Relaxed structures from a DFT study of these cases:
- Al on In's site with added H near the interface of amorphous Al2O3 on amorphous In3GaZn2O8
- Al on In's site near the interface of amorphous Al2O3 on amorphous In3GaZn2O8

They can include metastable forms and reference structures, such as a clean host or a free molecule. Learned potentials proposed many of the starting structures, and made any amorphous part.

A periodic cell (Al53Ga10In29O158Zn20, charge +2), relaxed in r2SCAN:
270
Lattice="11 0 0 0 11 0 0 0 26.1985" pbc="T T T"
O 0.318 10.06 0.222
O 7.531 9.473 0.254
In 8.225 3.518 0.415
O 5.526 7.158 0.618
In 2.552 3.745 0.662
Zn 6.917 0.237 0.794
Zn 3.58 0.331 0.77
O 9.221 5.177 1.024
Ga 5.725 5.275 1.053
In 3.457 7.454 1.112
In 9.392 9.105 1.076
O 5.969 3.197 1.155
O 1.309 7.73 1.168
O 3.849 5.218 1.434
In 0.089 6.021 1.433
Zn 0.052 2.414 1.639
O 9.184 2.228 1.7
O 3.272 9.669 1.744
O 3.295 2.026 1.919
Zn 1.335 9.705 1.968
O 1.043 3.966 2.297
O 5.854 0.107 2.431
O 9.469 7.49 2.409
O 0.873 0.778 2.568
O 8.874 10.509 2.581
Zn 8.46 5.739 2.723
In 5.328 2.117 2.788
O 6.525 5.638 2.764
O 3.95 7.267 3.183
Zn 4.12 5.19 3.425
Ga 10.339 0.087 3.521
Ga 2.342 1.528 3.475
Zn 8.889 2.751 3.512
O 0.591 6.505 3.635
In 4.297 9.461 3.564
O 0.269 9.44 3.668
O 7.175 1.99 3.907
O 9.456 4.519 4.03
Ga 10.228 7.739 4.111
In 7.288 10.707 4.111
O 4.7 3.52 4.223
O 6.161 8.941 4.237
O 3.559 0.368 4.29
In 0.657 4.434 4.348
Zn 2.328 7.121 4.307
O 10.065 1.528 4.586
In 6.41 6.901 4.565
O 1.79 2.559 4.905
O 2.663 5.285 4.854
O 8.557 7.14 5
O 2.958 8.72 5.243
Zn 1.191 9.496 5.423
In 6.348 2.899 5.59
O 8.885 10.192 5.551
O 6.863 5.009 5.678
O 6.394 0.515 5.949
O 10.871 8.093 5.917
Zn 4.355 0.486 6.038
In 3.199 3.832 6.147
In 8.97 5.038 6.061
O 5.191 6.95 6.298
In 9.18 1.082 6.44
O 0.108 4.85 6.359
Zn 1.226 1.54 6.526
O 4.586 2.35 6.632
O 8.151 2.98 6.743
In 8.907 8.43 6.779
O 1.264 10.627 6.944
Zn 0.404 6.58 7.102
In 3.888 8.271 7.119
Zn 5.885 5.478 7.312
O 10.656 1.961 7.503
O 4.396 10.302 7.642
O 2.179 2.806 7.737
O 9.35 6.488 7.672
O 1.788 7.766 7.937
O 7.211 8.795 7.92
In 6.492 10.79 7.934
O 4.205 4.673 8.055
Ga 0.972 9.477 8.32
O 8.388 0.588 8.364
In 4.049 2.498 8.695
In 7.78 2.805 8.814
O 6.855 4.858 8.939
O 10.22 9.223 8.943
O 5.986 1.656 8.977
In 0.441 3.069 9.014
O 4.422 8.007 9.2
Zn 8.655 5.686 9.274
O 9.505 3.931 9.63
In 6.591 8.08 9.738
Zn 2.267 7.529 9.875
O 1.908 9.64 9.943
In 4.077 10.058 9.925
O 3.368 1.009 9.976
In 4.738 5.23 9.994
In 9.367 0.108 10.114
O 10.942 1.403 10.354
O 1.836 3.822 10.388
O 8.499 7.238 10.544
Ga 10.152 8.129 10.519
O 6.211 10.026 10.455
Zn 1.595 0.52 10.609
O 0.494 6.921 10.675
O 8.024 1.749 10.835
O 4.647 3.271 10.752
Zn 5.992 1.631 10.952
O 3.19 6.325 11.087
O 5.942 6.535 11.074
Ga 3.007 2.893 11.577
In 9.251 3.148 11.631
O 9.842 9.632 11.619
In 1.377 5.35 11.848
O 4.044 9.417 12.076
Zn 7.594 6.501 12.206
O 2.249 1.363 12.303
In 4.56 7.353 12.395
O 10.933 3.728 12.499
O 7.998 4.657 12.543
Zn 5.97 10.047 12.635
O 5.563 0.951 12.667
O 2.844 4.163 12.917
O 6.628 8.048 13.137
O 10.276 0.91 13.328
Ga 10.474 10.001 13.348
Ga 1.012 1.54 13.599
O 0.723 8.615 13.648
In 2.704 9.534 13.651
O 0.628 5.795 13.868
O 3.399 7.503 14.025
Ga 5.946 1.889 14.146
O 5.684 3.708 14.117
Al 7.536 4.084 14.142
Al 10.924 4.226 14.172
O 7.801 2.304 14.295
Zn 3.885 4.385 14.425
O 1.471 10.983 14.537
O 6.338 10.098 14.727
O 0.882 2.891 14.795
Al 0.759 7.249 14.797
O 9.387 9.945 14.827
Al 6.891 8.396 14.899
O 9.345 4.466 14.96
O 7.83 6.651 15.014
O 6.875 5.535 15.099
In 9.184 1.065 15.267
O 3.096 9.368 15.744
O 10.234 7.364 15.77
O 5.267 1.474 15.868
O 3.982 5.747 15.917
Al 9.206 5.959 15.938
Al 3.583 7.61 15.876
O 5.603 7.656 15.973
O 1.859 6.869 16.107
O 2.993 3.51 16.278
Al 9.704 9.01 16.288
Al 1.845 10.51 16.281
Al 6.146 10.945 16.262
Al 5.633 5.847 16.498
O 7.959 8.637 16.545
Al 1.207 2.644 16.575
O 10.369 2.052 16.732
Al 2.289 5.193 16.672
O 7.786 0.429 16.764
O 2.054 1.136 16.87
Al 4.526 2.79 16.921
O 0.563 4.359 16.93
O 0.259 9.754 16.906
O 5.706 4.146 17.198
Al 9.738 3.567 17.425
O 8.837 5.156 17.438
O 5.469 9.813 17.43
Al 6.529 8.282 17.546
O 8.016 2.884 17.83
O 6.604 6.397 17.95
O 3.797 7.718 17.856
Al 7.236 4.45 18.107
O 2.558 10.239 18.194
Al 7.868 1.221 18.346
O 4.189 1.997 18.431
O 2.468 5.314 18.424
Al 4.045 9.379 18.359
Al 2.508 1.123 18.714
O 1.388 2.613 18.721
Al 0.789 9.636 18.657
Al 2.652 6.959 18.971
O 1.278 8.013 19.143
O 6.439 0.597 19.169
O 10.172 3.516 19.192
Al 1.078 4.392 19.154
O 6.807 8.529 19.278
O 10.105 9.116 19.257
O 9.295 0.89 19.35
O 10.99 5.772 19.442
O 0.779 0.242 19.523
Al 10.849 1.857 19.521
Al 7.18 6.796 19.73
O 7.484 4.77 19.851
Al 10.625 7.464 19.92
Al 5.045 1.552 19.97
Al 9.4 5.057 20.005
O 8.891 6.828 20.053
O 4.487 9.361 20.138
Al 6.332 9.999 20.313
Al 9.423 10.366 20.269
O 3.307 0.902 20.394
O 3.377 6.785 20.558
O 1.8 4.322 20.909
O 5.871 6.388 20.868
O 5.884 2.848 20.961
O 7.924 10.236 21.084
O 0.418 1.928 21.244
Al 4.778 7.775 21.316
O 5.516 0.38 21.384
Al 6.067 4.641 21.352
Al 0.921 0.211 21.462
O 2.034 9.835 21.527
Al 3.749 10.499 21.486
O 0.116 7.443 21.628
O 9.813 4.638 21.657
Al 2.898 5.512 21.674
O 10.378 10.422 21.724
O 6.127 8.796 21.962
Al 1.324 3.105 22.111
O 4.313 4.576 22.214
Al 6.471 1.683 22.317
Al 1.657 8.177 22.403
Al 0.069 5.776 22.561
O 3.575 8.287 22.589
O 8.131 2.301 22.701
Al 7.506 9.585 22.674
O 7.138 4.867 22.83
O 1.841 6.319 22.826
O 2.719 2.419 23.01
Al 8.775 4.105 22.999
O 3.932 10.919 23.295
O 0.971 0.438 23.411
O 0.605 4.062 23.355
Al 10.406 10.015 23.429
Al 4.095 3.404 23.531
O 8.936 8.911 23.475
O 6.968 0.091 23.563
O 5.543 2.397 23.688
O 9.756 5.893 23.778
Al 2.602 0.862 23.882
O 0.703 8.827 23.865
O 4.948 6.435 24.057
Al 6.497 5.769 24.241
Al 4.087 7.904 24.221
Al 8.52 1.526 24.276
Al 9.188 7.39 24.431
Al 5.358 10.8 24.356
O 9.797 0.327 24.576
O 9.31 3.356 24.614
O 7.493 7.124 24.846
O 5.33 9.095 24.823
Al 0.04 3.842 24.99
O 3.966 3.387 25.311
Al 0.489 0.599 25.383
O 2.763 8.036 25.354
O 2.306 0.593 25.555
Al 5.649 2.588 25.596
O 6.549 4.607 25.576
Al 0.973 8.405 25.631
O 7.42 1.787 25.657
O 5.146 0.765 25.836
O 10.221 7.764 25.802
Al 6.496 8.218 25.839
O 0.434 2.324 25.874
O 0.989 4.949 25.987

A periodic cell (Al53Ga10In29O158Zn20, charge +2), relaxed in r2SCAN:
270
Lattice="11 0 0 0 11 0 0 0 26.1985" pbc="T T T"
O 0.31 10.065 0.221
O 7.524 9.472 0.26
In 8.23 3.522 0.382
In 2.553 3.778 0.636
O 5.532 7.159 0.6
Zn 6.883 0.232 0.778
Zn 3.551 0.365 0.764
O 9.218 5.185 1.009
Ga 5.729 5.281 1.037
O 5.963 3.216 1.141
In 3.47 7.474 1.111
In 9.391 9.118 1.067
O 1.321 7.742 1.168
O 3.851 5.238 1.43
In 0.084 6.044 1.407
Zn 0.057 2.47 1.606
O 9.193 2.255 1.692
O 3.274 9.692 1.735
O 3.292 2.066 1.912
Zn 1.339 9.715 1.959
O 1.048 4.013 2.288
O 5.842 0.132 2.436
O 9.478 7.508 2.413
O 0.88 0.83 2.535
O 8.882 10.526 2.576
Zn 8.462 5.758 2.701
In 5.329 2.146 2.776
O 6.528 5.659 2.754
O 3.973 7.301 3.182
Zn 4.137 5.218 3.419
Ga 10.358 0.143 3.469
Ga 2.33 1.586 3.468
Zn 8.898 2.8 3.495
In 4.316 9.508 3.548
O 0.612 6.556 3.64
O 0.279 9.491 3.667
O 7.188 2.035 3.882
O 9.47 4.562 4.022
Ga 10.245 7.781 4.112
In 7.303 10.751 4.091
O 4.701 3.54 4.214
O 6.181 8.979 4.215
O 3.509 0.389 4.279
In 0.675 4.488 4.338
Zn 2.349 7.169 4.303
In 6.436 6.945 4.545
O 10.08 1.562 4.561
O 1.795 2.611 4.919
O 2.692 5.334 4.859
O 8.578 7.197 5.015
O 2.983 8.763 5.247
Zn 1.222 9.56 5.416
In 6.341 2.934 5.567
O 6.876 5.046 5.649
O 8.836 10.257 5.604
O 6.321 0.57 5.865
O 10.891 8.163 5.922
Zn 4.293 0.542 6.019
In 8.984 5.085 6.049
In 3.194 3.892 6.176
O 0.125 4.921 6.34
O 5.289 7.042 6.33
In 9.236 1.151 6.428
Zn 1.241 1.617 6.566
O 4.57 2.391 6.636
O 8.141 3.012 6.729
In 8.933 8.481 6.796
O 1.273 10.696 6.948
Zn 0.433 6.643 7.084
In 3.932 8.322 7.117
Zn 5.92 5.511 7.289
O 10.659 2.105 7.495
O 4.414 10.359 7.633
O 9.355 6.526 7.672
O 2.182 2.876 7.796
In 6.51 10.876 7.813
O 1.844 7.816 7.923
O 4.238 4.726 8.031
O 7.279 8.924 7.996
O 8.397 0.658 8.338
Ga 1.018 9.523 8.32
In 4.062 2.531 8.703
In 7.806 2.831 8.812
O 6.882 4.86 8.924
O 10.266 9.254 8.921
O 5.994 1.671 8.976
In 0.438 3.122 9.087
O 4.503 8.098 9.213
Zn 8.682 5.706 9.274
O 9.496 3.958 9.712
In 6.688 8.181 9.794
Zn 2.349 7.56 9.853
O 1.959 9.671 9.949
In 4.125 10.106 9.918
O 3.406 1.033 9.992
In 4.83 5.261 9.963
In 9.354 0.144 10.085
O 10.966 1.383 10.306
O 1.773 3.923 10.487
O 8.576 7.248 10.545
Ga 10.205 8.171 10.507
Zn 1.628 0.549 10.612
O 4.606 3.325 10.747
O 0.589 7.014 10.681
O 6.179 10.025 10.701
O 8.001 1.782 10.834
Zn 5.976 1.726 10.957
O 3.333 6.365 11.036
O 6.078 6.557 11.024
Ga 2.969 2.961 11.627
O 9.74 9.669 11.56
In 9.206 3.15 11.717
In 1.496 5.518 11.929
Zn 7.704 6.466 12.21
O 4.006 9.433 12.2
O 2.202 1.41 12.305
In 4.716 7.453 12.296
O 10.933 3.386 12.649
O 5.46 1.208 12.707
O 8.143 4.702 12.731
Zn 5.794 10.31 12.71
O 2.83 4.214 12.979
O 6.729 7.816 13.274
Ga 10.229 10.03 13.328
O 10.132 0.902 13.356
O 2.372 7.342 13.437
Ga 0.863 1.639 13.525
In 2.413 9.547 13.511
O 0.328 5.748 13.709
O 0.404 8.651 13.669
O 3.669 6.974 14.04
Ga 5.908 2.117 14.188
O 5.734 3.953 14.209
Al 10.878 4.157 14.226
O 7.758 2.4 14.398
Al 7.588 4.221 14.354
Zn 3.92 4.628 14.411
O 1.38 0.028 14.495
Al 0.69 7.162 14.671
O 6.208 10.116 14.674
O 9.195 9.954 14.841
O 0.901 2.883 14.871
Al 6.776 8.453 14.901
O 9.415 4.358 15.223
In 9.126 1.085 15.325
O 7.3 5.676 15.433
O 2.952 9.19 15.55
O 10.097 7.232 15.688
O 5.231 1.526 15.849
O 5.542 7.631 15.943
O 1.828 6.699 15.969
Al 3.552 7.512 15.963
O 4.038 5.696 16.103
Al 8.969 5.912 16.062
Al 9.663 8.907 16.176
Al 1.798 10.442 16.195
Al 6.052 10.976 16.232
O 2.974 3.467 16.342
O 7.892 8.416 16.413
Al 5.769 5.787 16.463
Al 1.232 2.577 16.616
Al 2.293 5.113 16.72
O 7.706 0.356 16.765
O 2.054 1.045 16.843
O 10.376 1.979 16.778
O 0.212 9.65 16.833
Al 4.51 2.8 16.958
O 0.58 4.285 17.055
O 5.747 4.091 17.233
Al 9.77 3.56 17.383
O 5.409 9.784 17.376
Al 6.475 8.236 17.53
O 8.859 5.143 17.642
O 8.038 2.821 17.803
O 3.727 7.714 17.853
O 6.56 6.406 17.991
O 2.527 10.155 18.127
Al 7.246 4.354 18.164
Al 7.847 1.167 18.341
O 4.179 1.929 18.426
Al 4.026 9.354 18.384
O 2.458 5.291 18.46
Al 0.74 9.575 18.595
Al 2.492 1.041 18.685
O 1.398 2.532 18.712
Al 2.622 6.929 19
Al 1.038 4.34 19.111
O 1.243 7.975 19.133
O 6.417 0.554 19.177
O 10.178 3.462 19.191
O 6.812 8.546 19.244
O 10.067 9.068 19.231
O 9.276 0.832 19.335
O 0.762 0.17 19.482
Al 10.836 1.801 19.477
O 10.985 5.739 19.466
Al 7.159 6.797 19.721
O 7.444 4.705 19.893
Al 10.597 7.426 19.919
Al 5.014 1.5 19.972
Al 9.383 5.021 19.957
O 8.863 6.794 20.055
O 4.483 9.317 20.141
Al 6.328 9.975 20.322
Al 9.406 10.317 20.258
O 3.288 0.815 20.375
O 3.366 6.769 20.574
O 1.79 4.274 20.887
O 5.865 6.373 20.867
O 5.846 2.806 20.957
O 7.916 10.217 21.096
O 0.415 1.871 21.209
Al 6.065 4.613 21.328
Al 4.774 7.737 21.338
Al 0.915 0.16 21.412
O 5.496 0.339 21.396
O 2.017 9.788 21.523
Al 3.733 10.434 21.503
O 9.779 4.625 21.639
O 0.094 7.423 21.626
Al 2.878 5.466 21.654
O 10.374 10.378 21.704
O 6.13 8.768 21.962
Al 1.307 3.06 22.078
O 4.305 4.554 22.204
Al 6.448 1.655 22.301
Al 1.64 8.14 22.397
Al 0.052 5.745 22.531
O 3.571 8.295 22.589
O 8.111 2.264 22.679
Al 7.506 9.562 22.683
O 7.125 4.835 22.819
O 1.832 6.29 22.805
O 2.705 2.386 22.989
Al 8.746 4.046 22.956
O 0.592 4.026 23.319
O 3.912 10.895 23.305
O 0.945 0.401 23.405
Al 10.419 10.011 23.419
Al 4.08 3.373 23.507
O 8.943 8.903 23.483
O 6.969 0.076 23.574
O 5.526 2.363 23.682
O 9.796 5.879 23.799
Al 2.573 0.837 23.868
O 0.697 8.8 23.865
O 4.965 6.453 24.023
Al 6.503 5.764 24.217
Al 4.093 7.911 24.216
Al 8.483 1.485 24.261
Al 9.212 7.377 24.427
Al 5.346 10.806 24.356
O 9.779 0.314 24.573
O 9.284 3.344 24.586
O 7.507 7.114 24.834
O 5.337 9.099 24.819
Al 0.014 3.861 24.952
O 3.962 3.395 25.29
Al 0.463 0.61 25.378
O 2.771 8.038 25.353
O 2.281 0.611 25.549
Al 5.641 2.596 25.584
O 6.544 4.606 25.557
Al 0.978 8.405 25.627
O 7.405 1.783 25.655
O 5.132 0.769 25.839
O 0.406 2.341 25.848
O 10.227 7.756 25.817
Al 6.508 8.212 25.82
O 0.978 4.955 25.962

A periodic cell (Al53Ga10In29O158Zn20), relaxed in r2SCAN:
270
Lattice="11 0 0 0 11 0 0 0 26.1985" pbc="T T T"
O 7.544 9.477 0.24
O 0.331 10.072 0.205
In 8.248 3.523 0.386
In 2.559 3.744 0.64
O 5.549 7.17 0.628
Zn 6.931 0.24 0.792
Zn 3.595 0.333 0.758
O 9.225 5.182 1.016
Ga 5.738 5.279 1.045
O 5.979 3.195 1.145
In 3.467 7.451 1.095
In 9.401 9.106 1.066
O 1.315 7.737 1.152
O 3.86 5.216 1.418
In 0.09 6.033 1.403
Zn 0.053 2.407 1.618
O 9.184 2.233 1.695
O 3.278 9.671 1.73
O 3.301 2.024 1.91
Zn 1.342 9.712 1.953
O 1.049 3.962 2.262
O 5.862 0.097 2.425
O 9.461 7.49 2.399
O 0.873 0.781 2.563
O 8.872 10.504 2.577
Zn 8.466 5.724 2.725
In 5.344 2.111 2.779
O 6.529 5.632 2.759
O 3.937 7.26 3.16
Zn 4.142 5.177 3.42
Ga 10.341 0.079 3.515
Ga 2.353 1.527 3.47
Zn 8.88 2.716 3.52
O 0.584 6.498 3.604
O 0.267 9.431 3.642
In 4.296 9.444 3.556
O 7.171 1.956 3.927
O 9.452 4.49 4.012
Ga 10.214 7.726 4.109
In 7.285 10.687 4.137
O 4.717 3.503 4.203
O 6.159 8.918 4.224
O 3.553 0.349 4.278
In 0.662 4.424 4.304
Zn 2.321 7.108 4.289
O 10.05 1.495 4.602
In 6.437 6.881 4.58
O 2.674 5.273 4.827
O 1.782 2.56 4.888
O 8.562 7.122 5
O 2.958 8.704 5.226
Zn 1.196 9.485 5.391
In 6.322 2.861 5.614
O 8.868 10.155 5.572
O 6.873 4.975 5.667
O 10.872 8.076 5.895
Zn 4.338 0.47 6.036
O 6.371 0.486 5.979
In 8.979 4.96 6.063
In 3.144 3.858 6.191
O 0.133 4.83 6.297
O 5.166 6.888 6.269
In 9.174 1.03 6.476
Zn 1.179 1.576 6.526
O 4.527 2.342 6.612
O 8.124 2.926 6.753
In 8.922 8.392 6.837
O 1.18 10.644 6.89
Zn 0.398 6.545 7.068
In 3.888 8.215 7.11
Zn 5.884 5.431 7.304
O 10.607 2.044 7.474
O 9.361 6.394 7.647
O 4.355 10.259 7.608
O 2.133 2.808 7.752
O 1.795 7.737 7.865
O 7.163 8.741 7.898
In 6.475 10.754 7.985
O 4.181 4.672 8.06
Ga 0.921 9.446 8.238
O 8.393 0.532 8.408
In 4.008 2.484 8.691
O 10.178 9.102 8.802
In 7.812 2.746 8.858
O 6.841 4.789 8.909
O 5.966 1.659 8.952
In 0.376 2.994 9.109
O 4.408 7.967 9.213
Zn 8.676 5.561 9.272
O 9.455 3.824 9.745
Zn 2.206 7.473 9.815
In 6.601 8.033 9.759
O 1.846 9.594 9.845
In 3.988 10.052 9.822
O 3.304 1.003 9.972
In 4.8 5.186 10.012
In 9.293 0.072 10.225
O 10.93 1.275 10.314
O 6.13 10.044 10.308
O 1.791 3.762 10.416
O 8.478 7.169 10.384
Ga 10.118 8.036 10.404
O 0.482 6.854 10.599
Zn 1.56 0.403 10.666
O 4.599 3.239 10.718
O 7.971 1.681 10.886
Zn 5.965 1.756 10.951
O 3.152 6.298 11.052
O 6.01 6.464 11.101
O 9.846 9.518 11.542
Ga 2.96 2.822 11.584
In 1.334 5.308 11.879
In 9.162 2.975 11.959
O 3.801 9.506 11.964
In 4.488 7.472 12.133
O 2.14 1.323 12.316
Zn 7.896 6.445 12.261
Zn 5.845 10.249 12.396
O 10.796 3.991 12.527
O 5.513 1.105 12.684
O 7.923 4.541 12.714
O 2.923 4.151 12.849
O 6.34 8.393 12.858
O 10.033 1.363 13.266
Ga 9.937 8.908 13.341
O 9.137 7.308 13.375
Ga 0.842 1.485 13.587
O 0.795 8.43 13.697
In 2.575 9.593 13.656
O 0.933 5.66 14.02
O 4.045 7.862 14.13
Ga 5.942 1.997 14.211
O 5.687 3.822 14.305
Al 10.912 4.262 14.264
Al 7.556 4.204 14.415
Zn 3.853 4.378 14.425
O 7.752 2.369 14.483
Al 5.755 8.552 14.501
O 1.38 0.018 14.575
O 0.93 2.897 14.753
O 6.051 10.23 14.756
Al 0.725 7.118 14.887
O 9.495 9.918 14.852
In 9.217 1.031 15.219
O 9.438 4.456 15.274
O 7.238 5.67 15.451
O 3.032 9.389 15.76
O 5.28 1.542 15.94
O 4.051 5.804 15.896
O 10.296 7.276 15.872
Al 3.586 7.649 15.989
O 5.666 7.704 16.04
Al 8.802 6.316 16.149
O 1.937 6.899 16.124
Al 6.122 0.007 16.308
O 3.039 3.536 16.256
Al 9.783 8.945 16.317
Al 1.799 10.549 16.28
Al 1.224 2.645 16.524
Al 5.739 5.843 16.458
O 10.398 2.075 16.701
Al 2.362 5.204 16.66
O 7.823 0.329 16.762
O 8.252 8.136 16.782
O 2.081 1.156 16.884
Al 4.552 2.85 16.953
O 0.669 4.36 16.971
O 0.286 9.761 16.959
Al 9.743 3.709 17.186
O 5.695 4.184 17.278
Al 6.646 8.273 17.524
O 5.528 9.817 17.461
O 8.857 5.267 17.635
O 8.024 2.92 17.722
O 3.793 7.767 17.879
O 6.545 6.42 18.031
Al 7.249 4.467 18.135
O 2.603 10.28 18.248
Al 7.91 1.266 18.281
O 2.521 5.338 18.417
Al 4.088 9.41 18.378
O 4.195 2.033 18.451
Al 2.531 1.154 18.718
Al 0.826 9.66 18.688
O 1.429 2.622 18.751
Al 1.065 4.411 19.041
Al 2.662 6.975 18.979
O 10.194 3.556 19.078
O 6.473 0.663 19.15
O 1.307 8.042 19.18
O 9.305 0.933 19.329
O 6.848 8.58 19.284
O 10.138 9.147 19.294
O 0.038 5.816 19.436
O 0.78 0.269 19.529
Al 10.855 1.916 19.46
Al 7.192 6.837 19.731
O 7.466 4.755 19.891
Al 9.42 5.074 19.877
Al 10.627 7.489 19.916
Al 5.064 1.589 19.964
O 8.902 6.841 20.058
O 4.521 9.392 20.156
Al 6.369 10.048 20.284
Al 9.446 10.419 20.256
O 3.324 0.936 20.418
O 3.414 6.815 20.557
O 1.817 4.354 20.88
O 5.91 6.435 20.906
O 5.88 2.874 20.974
O 7.947 10.281 21.082
O 0.406 1.96 21.225
Al 6.117 4.671 21.32
Al 4.807 7.81 21.316
Al 0.93 0.25 21.429
O 5.547 0.406 21.374
O 2.048 9.87 21.537
Al 3.767 10.529 21.48
O 9.82 4.662 21.583
Al 2.916 5.527 21.644
O 0.116 7.48 21.629
O 10.389 10.466 21.725
O 6.145 8.83 21.992
Al 1.339 3.135 22.061
O 4.335 4.611 22.214
Al 6.485 1.716 22.296
Al 1.669 8.193 22.384
Al 0.074 5.787 22.489
O 3.589 8.307 22.59
O 8.148 2.313 22.678
Al 7.535 9.614 22.659
O 7.16 4.871 22.83
O 1.85 6.336 22.796
Al 8.809 4.125 22.945
O 2.727 2.445 22.994
O 0.604 4.073 23.316
O 3.955 10.945 23.291
O 0.981 0.463 23.42
Al 10.429 10.037 23.415
Al 4.112 3.422 23.506
O 8.958 8.93 23.466
O 7.001 0.111 23.572
O 5.558 2.408 23.684
O 9.773 5.904 23.734
Al 2.617 0.888 23.867
O 0.722 8.847 23.859
O 4.969 6.453 24.095
Al 8.518 1.524 24.249
Al 6.518 5.774 24.23
Al 4.101 7.92 24.214
Al 5.382 10.813 24.345
Al 9.21 7.397 24.398
O 9.805 0.34 24.57
O 9.321 3.374 24.588
O 7.517 7.13 24.837
O 5.337 9.113 24.831
Al 0.052 3.854 24.951
O 3.978 3.394 25.294
O 2.775 8.045 25.348
Al 0.505 0.614 25.355
O 2.325 0.617 25.545
O 7.435 1.797 25.645
Al 5.66 2.595 25.585
O 6.564 4.617 25.575
Al 0.985 8.417 25.615
O 5.165 0.772 25.83
O 10.234 7.765 25.785
Al 6.509 8.219 25.824
O 0.444 2.339 25.855
O 0.997 4.958 25.962
